Relaxed structures from a DFT study of interstitial H in a stack of orthorhombic Hf0.5Zr0.5O2 between W(001) electrodes with 6.0 more O per nm²

They can include metastable forms and reference structures, such as a clean host or a free molecule. Learned potentials proposed many of the starting structures, and made any amorphous part.

A periodic cell (HHf30O136W78Zr30), relaxed in r2SCAN:
275
Lattice="11.3919 0 0 0.3881 11.6729 0 0.3466 0.543 26.3883" pbc="T T T"
W 9.314 4.977 0.009
W 6.734 6.9 0.04
W 11.207 7.633 0
W 4.102 8.765 0.044
W 8.52 9.481 0.03
W 9.964 0.44 0.136
W 3.003 1.549 0.105
W 0.464 3.23 0.078
W 2.326 5.959 0.069
W 7.071 4.606 1.537
W 1.927 8.237 1.544
W 6.319 9.174 1.545
W 7.761 0.11 1.585
W 0.768 0.972 1.578
W 5.215 2.016 1.565
W 9.595 2.726 1.597
W 2.658 3.782 1.574
W 11.443 5.448 1.594
W 4.495 6.502 1.567
W 8.934 7.242 1.57
W 10.721 9.904 1.562
W 3.777 10.99 1.576
W 4.863 4.198 3.146
W 6.707 6.874 3.143
W 9.969 0.544 3.207
W 3.016 1.506 3.189
W 7.416 2.367 3.175
W 0.428 3.243 3.195
W 9.249 5.032 3.164
W 2.276 5.978 3.17
W 11.101 7.737 3.166
W 4.135 8.698 3.156
W 8.54 9.545 3.162
W 1.552 10.459 3.164
W 5.968 11.386 3.159
W 4.494 6.424 4.631
W 1.923 8.22 4.649
W 0.805 1.034 4.719
W 5.229 1.934 4.728
W 9.615 2.803 4.731
W 2.647 3.725 4.657
W 7.05 4.602 4.695
W 11.446 5.504 4.702
W 8.888 7.308 4.686
W 6.334 9.118 4.675
W 10.743 10.017 4.694
W 3.777 10.926 4.669
W 7.773 0.124 4.756
W 9.945 0.648 6.336
W 3.046 1.448 6.327
W 7.397 2.359 6.348
W 0.456 3.303 6.343
W 4.851 4.189 6.293
W 9.22 5.036 6.276
W 2.269 5.975 6.269
W 6.675 6.849 6.264
W 11.091 7.77 6.267
W 4.11 8.654 6.284
W 8.589 9.57 6.307
W 1.603 10.459 6.277
W 5.965 11.294 6.313
W 2.693 3.731 7.64
W 4.437 6.431 7.63
W 3.755 10.815 7.732
W 0.761 0.974 7.808
W 11.262 5.75 7.83
W 8.766 7.241 7.836
W 1.761 8.119 7.758
W 6.396 9.101 7.755
W 10.819 10.142 7.756
W 5.382 1.879 7.909
W 9.693 2.987 7.934
W 7.11 4.656 7.883
W 8.14 11.528 8.111
O 6.175 0.728 9.298
O 9.937 6.312 9.314
O 11.805 11.395 9.338
O 8.375 3.858 9.354
O 10.547 9.08 9.448
O 2.732 4.158 9.528
O 4.107 6.617 9.538
O 5.529 9.148 9.503
O 8.875 1.026 9.573
O 1.668 1.691 9.552
H 1.738 5.79 9.615
O 7.875 7.798 9.61
O 6.321 5.247 9.747
O 3.393 10.579 9.69
O 1.743 8.194 9.79
O 4.904 2.848 9.873
O 10.67 3.055 9.872
O 0.821 5.615 9.882
O 8.207 10.476 9.968
Zr 3.675 8.474 10.431
Zr 8.141 5.864 10.46
Zr 10.145 10.839 10.529
Zr 1.093 3.506 10.636
Zr 4.451 4.822 10.581
Zr 11.264 7.498 10.556
Zr 2.134 11.758 10.774
Zr 8.9 2.475 10.919
Zr 7.027 9.131 10.963
Zr 5.262 1.276 11.069
O 7.099 1.884 11.87
O 9.797 6.488 11.883
O 3.667 6.674 11.911
O 10.597 9.04 11.926
O 6.231 11.114 11.897
O 0.591 11.171 11.945
O 1.263 1.891 12.041
O 2.884 4.091 11.985
O 8.253 4.324 11.957
O 5.168 8.767 11.956
O 3.432 0.496 12.061
O 7.285 7.247 12.145
O 2.765 9.656 12.174
O 9.239 0.355 12.275
O 0.458 4.637 12.42
O 5.586 5.015 12.403
O 1.065 7.366 12.411
O 10.072 2.706 12.612
O 8.15 9.689 12.636
O 4.886 2.444 12.757
Hf 2.128 5.759 13.13
Hf 5.355 6.965 13.145
Hf 4.561 10.395 13.138
Hf 9.977 4.71 13.21
Hf 9.145 8.015 13.218
Hf 0.926 9.328 13.161
Hf 7.839 11.672 13.213
Hf 11.078 1.066 13.292
Hf 2.925 2.401 13.295
Hf 6.628 3.493 13.268
O 7.261 1.721 14.434
O 3.655 6.521 14.45
O 5.166 8.719 14.417
O 6.054 11.227 14.421
O 1.21 1.839 14.543
O 2.751 4.039 14.534
O 8.157 4.227 14.489
O 9.664 6.358 14.469
O 10.581 8.836 14.47
O 0.661 11.01 14.458
O 3.377 10.478 14.828
O 0.991 5.791 14.933
O 6.104 6.094 14.907
O 7.897 8.1 14.939
O 1.645 8.425 14.919
O 9.944 1.108 15.016
O 3.649 1.411 14.995
O 10.591 3.795 15.03
O 8.514 10.819 14.998
O 5.538 3.495 15.085
Zr 5.549 1.441 15.737
Zr 3.502 8.419 15.733
Zr 6.827 9.656 15.714
Zr 8.884 2.679 15.763
Zr 1.054 3.782 15.823
Zr 4.385 5.01 15.792
Zr 7.953 6.097 15.763
Zr 11.342 7.304 15.768
Zr 10.393 10.756 15.794
Zr 2.378 11.965 15.816
O 7.352 1.921 17.011
O 8.246 4.431 17.036
O 9.776 6.61 17.021
O 3.779 6.786 17.043
O 5.307 8.942 16.995
O 10.709 9.089 17.022
O 0.806 11.297 17.012
O 6.2 11.428 16.989
O 1.365 2.117 17.097
O 2.884 4.292 17.114
O 2.855 9.505 17.415
O 4.909 2.419 17.525
O 10.072 2.732 17.52
O 0.43 4.815 17.532
O 5.6 5.074 17.512
O 7.333 7.113 17.515
O 1.137 7.386 17.502
O 8.032 9.723 17.465
O 9.793 11.771 17.549
O 3.152 0.389 17.552
Hf 11.138 1.172 18.31
Hf 6.637 3.485 18.27
Hf 9.923 4.747 18.297
Hf 5.453 7.061 18.32
Hf 9.052 8.153 18.283
Hf 0.99 9.415 18.261
Hf 4.61 10.472 18.28
Hf 7.884 11.731 18.254
Hf 3.038 2.418 18.36
Hf 2.145 5.824 18.375
O 7.259 1.729 19.55
O 10.582 8.893 19.541
O 0.693 11.058 19.517
O 6.123 11.2 19.529
O 8.159 4.208 19.567
O 9.639 6.406 19.569
O 3.684 6.496 19.626
O 5.14 8.723 19.552
O 1.247 1.846 19.656
O 2.694 4.026 19.692
O 1.668 8.437 19.946
O 9.971 1.177 20.022
O 5.452 3.498 19.964
O 10.636 3.804 19.999
O 6.122 6.121 20.041
O 7.894 8.171 20.017
O 3.418 10.472 20.003
O 8.551 10.797 19.989
O 3.723 1.42 20.055
O 0.98 5.82 20.093
Zr 5.608 1.437 20.804
Zr 8.927 2.707 20.848
Zr 11.315 7.386 20.823
Zr 10.399 10.811 20.777
Zr 4.43 4.95 20.922
Zr 7.952 6.156 20.879
Zr 3.474 8.471 20.871
Zr 6.878 9.702 20.887
Zr 2.439 11.996 20.864
Zr 1.005 3.788 21.005
O 0.839 11.256 22.041
O 8.282 4.484 22.142
O 5.32 9.008 22.134
O 10.707 9.194 22.117
O 6.258 11.494 22.099
O 7.429 1.983 22.193
O 9.827 6.67 22.152
O 3.782 6.832 22.233
O 1.439 2.101 22.307
O 2.922 4.329 22.343
O 4.998 2.61 22.397
O 10.339 2.923 22.409
O 1.245 7.607 22.427
O 5.764 5.174 22.491
O 2.875 9.579 22.542
O 8.162 9.854 22.53
O 9.833 12.003 22.468
O 0.492 5.026 22.634
O 7.38 7.303 22.568
O 3.667 12.118 22.579
Hf 11.117 1.179 23.234
Hf 2.149 6.069 23.35
Hf 0.971 9.576 23.326
Hf 3.265 2.394 23.393
Hf 6.671 3.548 23.396
Hf 9.949 4.836 23.372
Hf 5.531 7.105 23.381
Hf 9.146 8.243 23.441
Hf 4.636 10.5 23.438
Hf 7.93 11.807 23.407
O 9.353 6.391 24.643
O 10.845 8.782 24.613
O 6.282 11.038 24.598
O 0.956 11.323 24.574
O 5.141 3.792 24.721
O 8.299 3.897 24.688
O 5.025 8.629 24.663
O 3.663 5.97 24.815
O 4.143 1.295 24.922
O 6.988 1.681 24.856
O 10.242 1.821 24.869
O 9.129 11.058 24.862
O 2.085 2.981 25.007
O 6.343 6.219 25.023
O 1.452 7.222 25.002
O 11.031 4.544 25.091
O 7.978 8.641 25.077
O 3.276 10.32 25.055
W 5.205 4.872 26.289
W 6.271 12.056 26.293
W 7.772 2.915 26.37
W 1.91 10.952 26.381

A periodic cell (HHf30O136W78Zr30), relaxed in r2SCAN:
275
Lattice="11.3919 0 0 0.3881 11.6729 0 0.3466 0.543 26.3883" pbc="T T T"
W 9.322 4.946 0.011
W 6.741 6.862 0.04
W 11.218 7.61 0
W 4.113 8.735 0.046
W 8.532 9.447 0.029
W 1.566 10.369 -0.002
W 9.973 0.407 0.139
W 3.011 1.518 0.105
W 0.472 3.206 0.081
W 2.323 5.914 0.076
W 7.078 4.571 1.54
W 6.329 9.139 1.548
W 7.771 0.075 1.59
W 0.779 0.939 1.579
W 5.224 1.977 1.57
W 9.605 2.694 1.602
W 2.663 3.741 1.592
W 11.451 5.417 1.611
W 4.504 6.465 1.57
W 8.945 7.208 1.578
W 1.937 8.196 1.554
W 10.732 9.87 1.569
W 3.787 10.953 1.585
W 6.717 6.834 3.141
W 9.979 0.512 3.211
W 3.026 1.462 3.2
W 7.424 2.331 3.178
W 0.437 3.209 3.209
W 4.868 4.153 3.151
W 9.261 4.997 3.171
W 2.281 5.935 3.182
W 11.114 7.701 3.176
W 4.144 8.654 3.159
W 8.552 9.511 3.165
W 1.562 10.419 3.17
W 5.978 11.346 3.163
W 4.495 6.373 4.633
W 0.816 0.994 4.72
W 5.239 1.888 4.736
W 9.622 2.769 4.74
W 2.652 3.684 4.69
W 7.06 4.563 4.695
W 11.457 5.472 4.732
W 8.91 7.273 4.696
W 1.931 8.175 4.664
W 6.348 9.082 4.681
W 10.754 9.979 4.698
W 3.79 10.876 4.686
W 8.17 11.764 4.762
W 6.675 6.804 6.241
W 9.96 0.61 6.337
W 3.062 1.371 6.341
W 4.847 4.13 6.295
W 9.23 5.011 6.281
W 2.279 5.927 6.292
W 11.116 7.738 6.299
W 4.13 8.579 6.27
W 8.6 9.549 6.305
W 1.612 10.42 6.283
W 5.981 11.257 6.325
W 7.407 2.327 6.354
W 0.452 3.268 6.358
W 4.495 6.367 7.639
W 2.688 3.618 7.689
W 10.805 10.089 7.749
W 0.784 0.987 7.789
W 8.761 7.222 7.799
W 1.875 8.219 7.78
W 6.402 9.056 7.786
W 3.765 10.663 7.79
W 5.376 1.86 7.915
W 7.113 4.621 7.878
W 11.245 5.655 7.936
W 9.682 2.972 7.978
H 1.657 6.279 8.017
W 8.136 11.525 8.115
O 6.16 0.731 9.308
O 9.824 6.38 9.306
O 11.824 11.447 9.35
O 8.369 3.875 9.358
O 10.557 9.073 9.449
O 8.854 1.062 9.523
O 1.701 1.814 9.482
O 2.746 4.288 9.49
O 4.163 6.708 9.515
O 7.724 7.854 9.479
O 5.465 9.261 9.504
O 6.295 5.231 9.723
O 3.378 10.678 9.743
O 1.752 8.259 9.813
O 4.852 2.852 9.859
O 10.654 2.981 9.896
O 0.585 5.552 9.94
O 8.229 10.505 9.974
Zr 8.09 5.905 10.461
Zr 11.309 7.43 10.543
Zr 3.656 8.527 10.466
Zr 10.176 10.835 10.523
Zr 1.067 3.679 10.595
Zr 4.411 4.894 10.581
Zr 2.097 11.892 10.743
Zr 8.893 2.477 10.928
Zr 7.004 9.181 10.939
Zr 5.234 1.311 11.073
O 7.079 1.902 11.868
O 8.237 4.348 11.935
O 9.776 6.506 11.882
O 3.675 6.696 11.896
O 10.607 9.06 11.921
O 6.215 11.143 11.893
O 0.604 11.206 11.94
O 1.231 1.953 12.013
O 2.866 4.134 11.961
O 5.176 8.8 11.968
O 3.404 0.538 12.085
O 7.283 7.286 12.086
O 9.236 0.389 12.243
O 2.781 9.647 12.233
O 5.591 5.057 12.399
O 1.065 7.381 12.424
O 0.459 4.663 12.486
O 10.033 2.735 12.646
O 8.141 9.715 12.615
O 4.868 2.495 12.748
Hf 2.128 5.788 13.142
Hf 5.357 7 13.146
Hf 4.55 10.43 13.148
Hf 9.958 4.741 13.207
Hf 9.158 8.053 13.198
Hf 0.924 9.358 13.152
Hf 7.835 11.698 13.198
Hf 11.077 1.103 13.278
Hf 2.9 2.435 13.27
Hf 6.618 3.522 13.258
O 7.262 1.749 14.425
O 3.662 6.559 14.442
O 5.169 8.751 14.422
O 0.669 11.045 14.45
O 6.059 11.26 14.418
O 1.203 1.881 14.529
O 2.76 4.071 14.524
O 8.15 4.266 14.479
O 9.675 6.396 14.466
O 10.578 8.872 14.467
O 6.104 6.124 14.908
O 7.892 8.122 14.917
O 1.639 8.46 14.931
O 3.39 10.506 14.861
O 9.947 1.133 15.016
O 3.642 1.445 14.983
O 1.015 5.822 14.967
O 8.518 10.841 14.984
O 5.543 3.52 15.086
O 10.579 3.838 15.052
Zr 5.544 1.464 15.727
Zr 3.501 8.446 15.734
Zr 6.828 9.68 15.706
Zr 1.982 0.33 15.804
Zr 8.88 2.705 15.751
Zr 1.054 3.812 15.814
Zr 4.385 5.035 15.785
Zr 7.96 6.123 15.755
Zr 11.34 7.337 15.765
Zr 10.398 10.779 15.784
O 7.353 1.937 17.004
O 8.242 4.45 17.03
O 9.777 6.628 17.02
O 3.778 6.803 17.039
O 5.312 8.959 16.996
O 10.708 9.11 17.02
O 0.811 11.311 17.009
O 6.199 11.448 16.984
O 1.36 2.136 17.088
O 2.886 4.307 17.107
O 2.861 9.505 17.439
O 3.146 0.405 17.549
O 4.911 2.433 17.526
O 10.06 2.744 17.528
O 0.434 4.819 17.548
O 5.594 5.09 17.517
O 7.335 7.129 17.513
O 1.128 7.4 17.515
O 8.032 9.738 17.46
O 9.796 11.783 17.55
Hf 7.885 11.746 18.247
Hf 11.134 1.186 18.304
Hf 6.637 3.5 18.264
Hf 9.923 4.758 18.292
Hf 5.455 7.077 18.315
Hf 9.053 8.169 18.282
Hf 0.991 9.428 18.263
Hf 4.608 10.489 18.274
Hf 3.037 2.431 18.351
Hf 2.145 5.838 18.369
O 7.266 1.743 19.546
O 10.584 8.908 19.541
O 0.701 11.074 19.518
O 6.124 11.217 19.525
O 1.246 1.867 19.649
O 8.158 4.227 19.565
O 9.649 6.419 19.567
O 3.685 6.516 19.623
O 5.153 8.739 19.553
O 2.705 4.04 19.685
O 9.976 1.183 20.03
O 5.461 3.506 19.971
O 10.632 3.819 20.008
O 6.122 6.136 20.045
O 7.901 8.177 20.021
O 1.665 8.454 19.961
O 3.427 10.482 20.011
O 8.551 10.807 19.988
O 3.721 1.434 20.053
O 0.992 5.829 20.103
Zr 5.611 1.441 20.798
Zr 8.925 2.716 20.842
Zr 11.319 7.394 20.822
Zr 10.401 10.816 20.773
Zr 4.43 4.962 20.911
Zr 7.96 6.158 20.871
Zr 3.482 8.477 20.868
Zr 6.873 9.71 20.877
Zr 2.435 12.007 20.854
Zr 1.015 3.792 20.992
O 0.844 11.255 22.042
O 8.282 4.485 22.143
O 5.325 9.006 22.137
O 10.705 9.194 22.118
O 6.259 11.493 22.097
O 7.436 1.977 22.192
O 9.833 6.665 22.155
O 3.784 6.83 22.233
O 1.438 2.101 22.302
O 2.928 4.322 22.336
O 5.004 2.59 22.406
O 10.327 2.912 22.419
O 1.237 7.599 22.441
O 5.758 5.163 22.493
O 8.157 9.842 22.529
O 9.837 11.986 22.478
O 0.497 5.011 22.64
O 7.386 7.288 22.575
O 2.876 9.566 22.55
O 3.661 12.11 22.575
Hf 11.117 1.174 23.234
Hf 2.151 6.059 23.347
Hf 0.971 9.573 23.325
Hf 3.266 2.384 23.389
Hf 6.67 3.541 23.39
Hf 9.954 4.825 23.37
Hf 5.538 7.093 23.378
Hf 9.147 8.235 23.438
Hf 4.632 10.496 23.437
Hf 7.932 11.793 23.403
O 10.852 8.762 24.616
O 6.283 11.016 24.598
O 0.957 11.311 24.583
O 5.14 3.766 24.723
O 8.298 3.872 24.69
O 9.359 6.37 24.652
O 5.031 8.606 24.668
O 3.66 5.941 24.821
O 4.134 1.267 24.917
O 6.993 1.652 24.863
O 10.241 1.798 24.879
O 9.123 11.025 24.862
O 2.087 2.957 25.012
O 6.342 6.19 25.023
O 1.45 7.181 25.015
O 11.034 4.518 25.096
O 7.981 8.614 25.082
O 3.279 10.292 25.06
W 5.209 4.84 26.291
W 6.284 12.027 26.294
W 7.779 2.884 26.368

A periodic cell (HHf30O136W78Zr30), relaxed in r2SCAN:
275
Lattice="11.3919 0 0 0.3881 11.6729 0 0.3466 0.543 26.3883" pbc="T T T"
W 9.307 4.968 0.007
W 6.724 6.893 0.04
W 11.201 7.626 -0.002
W 4.097 8.758 0.043
W 8.514 9.472 0.029
W 9.953 0.426 0.133
W 2.997 1.54 0.105
W 0.455 3.218 0.077
W 2.315 5.943 0.07
W 7.062 4.598 1.536
W 1.92 8.226 1.546
W 6.31 9.164 1.548
W 7.751 0.099 1.586
W 0.758 0.959 1.577
W 5.207 2.003 1.574
W 9.587 2.716 1.592
W 2.649 3.771 1.578
W 11.434 5.436 1.598
W 4.485 6.494 1.569
W 8.927 7.231 1.571
W 10.713 9.891 1.565
W 3.768 10.979 1.58
W 4.853 4.182 3.149
W 6.7 6.861 3.143
W 9.958 0.532 3.205
W 3.005 1.494 3.19
W 7.407 2.355 3.174
W 0.419 3.23 3.195
W 9.242 5.021 3.166
W 2.265 5.967 3.171
W 11.092 7.725 3.168
W 4.125 8.688 3.16
W 8.53 9.533 3.162
W 1.543 10.447 3.171
W 5.957 11.377 3.161
W 4.478 6.415 4.631
W 0.795 1.017 4.722
W 5.224 1.924 4.746
W 9.611 2.795 4.725
W 2.636 3.713 4.661
W 7.043 4.591 4.695
W 11.439 5.493 4.711
W 8.884 7.29 4.69
W 1.91 8.211 4.654
W 6.324 9.101 4.677
W 10.73 9.994 4.695
W 3.767 10.918 4.677
W 7.765 0.105 4.754
W 9.932 0.624 6.329
W 3.029 1.451 6.323
W 7.42 2.347 6.335
W 0.439 3.298 6.342
W 4.834 4.175 6.292
W 9.219 5.027 6.285
W 2.258 5.967 6.272
W 6.655 6.825 6.257
W 11.088 7.748 6.279
W 4.101 8.644 6.293
W 8.575 9.557 6.305
W 1.584 10.439 6.29
W 5.957 11.274 6.313
W 4.441 6.428 7.633
W 2.651 3.777 7.652
W 3.722 10.823 7.739
W 0.694 0.955 7.81
W 8.758 7.23 7.811
W 1.774 8.082 7.779
W 6.387 9.073 7.764
W 10.785 10.094 7.76
W 7.106 4.59 7.886
W 11.309 5.702 7.93
W 5.479 1.866 7.955
W 9.706 2.965 7.951
H 3.647 1.198 8.083
W 8.146 11.556 8.122
O 8.392 3.849 9.348
O 9.876 6.366 9.278
O 11.792 11.413 9.342
O 6.24 0.747 9.353
O 10.582 9.055 9.447
O 1.644 1.741 9.509
O 2.76 4.21 9.513
O 4.229 6.692 9.535
O 5.523 9.253 9.507
O 8.88 1.012 9.569
O 7.791 7.799 9.554
O 6.325 5.193 9.746
O 3.362 10.616 9.712
O 1.775 8.193 9.794
O 4.891 2.85 9.908
O 10.659 2.994 9.868
O 0.642 5.547 9.911
O 8.228 10.461 9.955
Zr 3.685 8.517 10.43
Zr 8.125 5.871 10.451
Zr 11.332 7.407 10.548
Zr 10.16 10.807 10.543
Zr 1.073 3.648 10.596
Zr 4.435 4.867 10.582
Zr 2.116 11.842 10.758
Zr 8.905 2.46 10.928
Zr 7.027 9.143 10.954
Zr 5.25 1.295 11.095
O 7.099 1.885 11.887
O 8.249 4.325 11.943
O 9.794 6.48 11.875
O 3.679 6.672 11.9
O 10.619 9.032 11.922
O 6.229 11.119 11.906
O 0.605 11.181 11.939
O 1.247 1.925 12.027
O 2.883 4.106 11.974
O 5.181 8.771 11.955
O 3.42 0.515 12.072
O 7.296 7.257 12.127
O 2.787 9.639 12.207
O 9.247 0.366 12.265
O 5.592 5.027 12.41
O 1.078 7.364 12.43
O 0.47 4.649 12.469
O 10.059 2.718 12.628
O 8.169 9.702 12.615
O 4.886 2.453 12.781
Hf 2.144 5.766 13.137
Hf 5.363 6.975 13.142
Hf 4.563 10.402 13.142
Hf 9.971 4.721 13.206
Hf 9.167 8.026 13.198
Hf 0.934 9.337 13.152
Hf 7.844 11.682 13.211
Hf 11.089 1.083 13.279
Hf 2.908 2.418 13.278
Hf 6.631 3.504 13.267
O 7.272 1.732 14.438
O 3.667 6.542 14.448
O 5.176 8.733 14.414
O 6.063 11.241 14.424
O 1.211 1.863 14.538
O 2.767 4.054 14.53
O 8.161 4.247 14.483
O 9.683 6.376 14.464
O 10.587 8.856 14.467
O 0.679 11.028 14.45
O 3.394 10.49 14.849
O 6.109 6.109 14.913
O 7.906 8.111 14.926
O 1.647 8.445 14.932
O 9.956 1.119 15.017
O 3.645 1.428 14.996
O 10.588 3.816 15.045
O 1.018 5.805 14.963
O 8.523 10.826 14.995
O 5.554 3.508 15.099
Zr 5.548 1.451 15.73
Zr 3.509 8.431 15.731
Zr 6.835 9.664 15.71
Zr 8.887 2.688 15.757
Zr 1.06 3.797 15.816
Zr 4.391 5.021 15.789
Zr 7.965 6.111 15.755
Zr 11.348 7.321 15.763
Zr 10.406 10.766 15.783
Zr 2.379 11.984 15.807
O 7.357 1.926 17.011
O 8.244 4.439 17.032
O 9.781 6.616 17.018
O 3.78 6.793 17.041
O 5.314 8.947 16.993
O 10.71 9.099 17.02
O 0.814 11.3 17.009
O 6.201 11.437 16.988
O 1.363 2.124 17.093
O 2.889 4.296 17.111
O 2.864 9.5 17.432
O 4.914 2.421 17.533
O 10.064 2.737 17.53
O 0.437 4.811 17.546
O 5.595 5.081 17.523
O 7.339 7.118 17.514
O 1.131 7.392 17.516
O 8.031 9.73 17.469
O 3.148 0.395 17.556
O 9.799 11.773 17.55
Hf 7.888 11.74 18.249
Hf 11.138 1.177 18.303
Hf 6.639 3.491 18.266
Hf 9.925 4.751 18.291
Hf 5.458 7.069 18.315
Hf 9.057 8.16 18.279
Hf 0.994 9.421 18.259
Hf 4.613 10.48 18.274
Hf 3.038 2.423 18.353
Hf 2.148 5.83 18.369
O 7.267 1.738 19.549
O 10.583 8.905 19.539
O 0.704 11.068 19.517
O 6.124 11.213 19.527
O 8.159 4.223 19.564
O 9.649 6.415 19.565
O 3.684 6.512 19.624
O 5.153 8.734 19.551
O 1.246 1.861 19.651
O 2.705 4.035 19.688
O 9.978 1.18 20.028
O 5.463 3.503 19.975
O 10.632 3.816 20.008
O 6.121 6.133 20.048
O 7.902 8.175 20.02
O 1.664 8.451 19.959
O 3.428 10.479 20.01
O 8.549 10.805 19.994
O 3.719 1.431 20.06
O 0.991 5.826 20.101
Zr 5.61 1.44 20.799
Zr 8.925 2.712 20.841
Zr 11.316 7.391 20.818
Zr 10.402 10.814 20.771
Zr 4.429 4.959 20.913
Zr 7.959 6.158 20.869
Zr 3.48 8.475 20.864
Zr 6.875 9.708 20.878
Zr 2.434 12.002 20.855
Zr 1.013 3.791 20.992
O 0.84 11.254 22.041
O 8.275 4.485 22.141
O 9.828 6.666 22.15
O 5.321 9.004 22.133
O 10.7 9.194 22.116
O 6.25 11.492 22.098
O 7.431 1.977 22.191
O 3.776 6.832 22.232
O 1.432 2.101 22.301
O 2.924 4.323 22.339
O 4.999 2.594 22.41
O 10.322 2.916 22.417
O 1.23 7.601 22.437
O 5.751 5.169 22.497
O 2.873 9.566 22.547
O 8.151 9.848 22.535
O 9.832 11.989 22.474
O 0.492 5.014 22.637
O 7.381 7.293 22.572
O 3.653 12.111 22.583
Hf 11.111 1.176 23.23
Hf 2.145 6.064 23.346
Hf 0.966 9.573 23.321
Hf 3.257 2.385 23.387
Hf 6.668 3.544 23.388
Hf 9.947 4.83 23.366
Hf 5.531 7.102 23.374
Hf 9.141 8.238 23.436
Hf 4.63 10.494 23.432
Hf 7.926 11.8 23.402
O 9.349 6.384 24.644
O 10.841 8.777 24.614
O 6.274 11.031 24.598
O 0.948 11.317 24.579
O 5.152 3.787 24.731
O 8.293 3.887 24.69
O 5.017 8.622 24.663
O 3.653 5.954 24.82
O 4.14 1.291 24.925
O 6.983 1.67 24.858
O 10.242 1.815 24.872
O 9.122 11.054 24.867
O 2.078 2.966 25.008
O 6.333 6.216 25.026
O 1.446 7.208 25.007
O 11.024 4.534 25.092
O 7.973 8.633 25.079
O 3.269 10.313 25.057
W 5.199 4.868 26.29
W 6.261 12.052 26.289
W 7.763 2.905 26.367
W 1.902 10.939 26.382
